Relaxed crystal structures

HgBe4Te4S (R3m), relaxed in r2SCAN:
{"group": "R3m", "cell": {"a": 4.036, "c": 49.344}, "sites": [["Hg", "3a", 0, 0, 0], ["Te", "3a", 0, 0, 0.0563], ["Be", "3a", 0, 0, 0.4057], ["Te", "3a", 0, 0, 0.4552], ["Be", "3a", 0, 0, 0.8051], ["Te", "3a", 0, 0, 0.8544], ["Be", "3a", 0, 0, 0.2043], ["Te", "3a", 0, 0, 0.2536], ["Be", "3a", 0, 0, 0.6038], ["S", "3a", 0, 0, 0.6456]]}

HgBe4Te4Se (R3m), relaxed in r2SCAN:
{"group": "R3m", "cell": {"a": 4.061, "c": 50.086}, "sites": [["Hg", "3a", 0, 0, 0], ["Te", "3a", 0, 0, 0.0553], ["Be", "3a", 0, 0, 0.4043], ["Te", "3a", 0, 0, 0.4531], ["Be", "3a", 0, 0, 0.8025], ["Te", "3a", 0, 0, 0.8512], ["Be", "3a", 0, 0, 0.2006], ["Te", "3a", 0, 0, 0.2493], ["Be", "3a", 0, 0, 0.5988], ["Se", "3a", 0, 0, 0.6427]]}

HgBe4Te4 (R3m), relaxed in r2SCAN:
{"group": "R3m", "cell": {"a": 3.993, "c": 47.641}, "sites": [["Hg", "3a", 0, 0, 0], ["Te", "3a", 0, 0, 0.0616], ["Be", "3a", 0, 0, 0.7453], ["Te", "3a", 0, 0, 0.7969], ["Be", "3a", 0, 0, 0.4806], ["Te", "3a", 0, 0, 0.5322], ["Be", "3a", 0, 0, 0.2158], ["Te", "3a", 0, 0, 0.2675], ["Be", "3a", 0, 0, 0.9507]]}

Hg2Be9Te9 (P3m1), relaxed in r2SCAN:
{"group": "P3m1", "cell": {"a": 3.995, "c": 35.018}, "sites": [["Hg", "1a", 0, 0, 0], ["Te", "1a", 0, 0, 0.0837], ["Be", "1c", "2/3", "1/3", 0.1068], ["Te", "1c", "2/3", "1/3", 0.177], ["Be", "1b", "1/3", "2/3", 0.2001], ["Te", "1b", "1/3", "2/3", 0.2704], ["Be", "1a", 0, 0, 0.293], ["Hg", "1a", 0, 0, 0.36], ["Te", "1a", 0, 0, 0.4437], ["Be", "1c", "2/3", "1/3", 0.4668], ["Te", "1c", "2/3", "1/3", 0.537], ["Be", "1b", "1/3", "2/3", 0.5602], ["Te", "1b", "1/3", "2/3", 0.6303], ["Be", "1a", 0, 0, 0.6535], ["Te", "1a", 0, 0, 0.7237], ["Be", "1c", "2/3", "1/3", 0.7469], ["Te", "1c", "2/3", "1/3", 0.817], ["Be", "1b", "1/3", "2/3", 0.8402], ["Te", "1b", "1/3", "2/3", 0.9104], ["Be", "1a", 0, 0, 0.933]]}

HgBe4TeSe3 (R3m), relaxed in r2SCAN:
{"group": "R3m", "cell": {"a": 3.737, "c": 45.197}, "sites": [["Hg", "3a", 0, 0, 0], ["Te", "3a", 0, 0, 0.0647], ["Be", "3a", 0, 0, 0.752], ["Se", "3a", 0, 0, 0.8014], ["Be", "3a", 0, 0, 0.4837], ["Se", "3a", 0, 0, 0.5335], ["Be", "3a", 0, 0, 0.2158], ["Se", "3a", 0, 0, 0.2657], ["Be", "3a", 0, 0, 0.9475]]}

HgBe4TeSe3 (Cm), relaxed in r2SCAN:
{"group": "Cm", "cell": {"a": 6.472, "b": 3.736, "c": 15.506, "beta": 104.08}, "sites": [["Te", "2a", 0, 0, 0], ["Be", "2a", 0.3701, 0, 0.0623], ["Se", "2a", 0.4545, 0, 0.2107], ["Be", "2a", 0.8153, 0, 0.2577], ["Se", "2a", 0.9025, 0, 0.4073], ["Be", "2a", 0.2632, 0, 0.4543], ["Se", "2a", 0.3501, 0, 0.6041], ["Be", "2a", 0.7096, 0, 0.6499], ["Hg", "2a", 0.8253, 0, 0.8072]]}

HgBe4TeSe3 (P3m1), relaxed in r2SCAN:
{"group": "P3m1", "cell": {"a": 3.734, "c": 15.098}, "sites": [["Hg", "1a", 0, 0, 0], ["Te", "1a", 0, 0, 0.194], ["Be", "1c", "2/3", "1/3", 0.256], ["Se", "1c", "2/3", "1/3", 0.4038], ["Be", "1b", "1/3", "2/3", 0.4511], ["Se", "1b", "1/3", "2/3", 0.601], ["Be", "1c", "2/3", "1/3", 0.6481], ["Se", "1c", "2/3", "1/3", 0.7972], ["Be", "1a", 0, 0, 0.8428]]}

HgBe4Te2Se2 (P3m1), relaxed in r2SCAN:
{"group": "P3m1", "cell": {"a": 3.826, "c": 15.359}, "sites": [["Hg", "1a", 0, 0, 0], ["Te", "1a", 0, 0, 0.1904], ["Be", "1c", "2/3", "1/3", 0.2487], ["Se", "1c", "2/3", "1/3", 0.3944], ["Be", "1b", "1/3", "2/3", 0.4396], ["Se", "1b", "1/3", "2/3", 0.5869], ["Be", "1c", "2/3", "1/3", 0.6309], ["Te", "1c", "2/3", "1/3", 0.7913], ["Be", "1a", 0, 0, 0.8472]]}

HgBe4TeSe3 (P3m1), relaxed in r2SCAN:
{"group": "P3m1", "cell": {"a": 3.722, "c": 29.823}, "sites": [["Hg", "1a", 0, 0, 0], ["Te", "1a", 0, 0, 0.1035], ["Be", "1c", "2/3", "1/3", 0.1358], ["Te", "1c", "2/3", "1/3", 0.2173], ["Be", "1b", "1/3", "2/3", 0.2494], ["Se", "1b", "1/3", "2/3", 0.324], ["Be", "1a", 0, 0, 0.348], ["Se", "1a", 0, 0, 0.4232], ["Be", "1c", "2/3", "1/3", 0.4473], ["Se", "1c", "2/3", "1/3", 0.5225], ["Be", "1b", "1/3", "2/3", 0.5465], ["Se", "1b", "1/3", "2/3", 0.6217], ["Be", "1a", 0, 0, 0.6458], ["Se", "1a", 0, 0, 0.721], ["Be", "1c", "2/3", "1/3", 0.745], ["Se", "1c", "2/3", "1/3", 0.8204], ["Be", "1b", "1/3", "2/3", 0.8434], ["Hg", "1b", "1/3", "2/3", 0.9234]]}

HgBe4TeSe3 (R3m), relaxed in r2SCAN:
{"group": "R3m", "cell": {"a": 3.726, "c": 133.236}, "sites": [["Hg", "3a", 0, 0, 0], ["Te", "3a", 0, 0, 0.0237], ["Be", "3a", 0, 0, 0.3643], ["Te", "3a", 0, 0, 0.3826], ["Be", "3a", 0, 0, 0.723], ["Te", "3a", 0, 0, 0.7413], ["Be", "3a", 0, 0, 0.0817], ["Se", "3a", 0, 0, 0.0984], ["Be", "3a", 0, 0, 0.4371], ["Se", "3a", 0, 0, 0.4539], ["Be", "3a", 0, 0, 0.7926], ["Se", "3a", 0, 0, 0.8095], ["Be", "3a", 0, 0, 0.1482], ["Se", "3a", 0, 0, 0.165], ["Be", "3a", 0, 0, 0.5037], ["Se", "3a", 0, 0, 0.5205], ["Be", "3a", 0, 0, 0.8593], ["Se", "3a", 0, 0, 0.8761], ["Be", "3a", 0, 0, 0.2148], ["Se", "3a", 0, 0, 0.2316], ["Be", "3a", 0, 0, 0.5703], ["Se", "3a", 0, 0, 0.5872], ["Be", "3a", 0, 0, 0.9259], ["Se", "3a", 0, 0, 0.9427], ["Be", "3a", 0, 0, 0.2812], ["Hg", "3a", 0, 0, 0.2992], ["Hg", "3a", 0, 0, 0.6495]]}
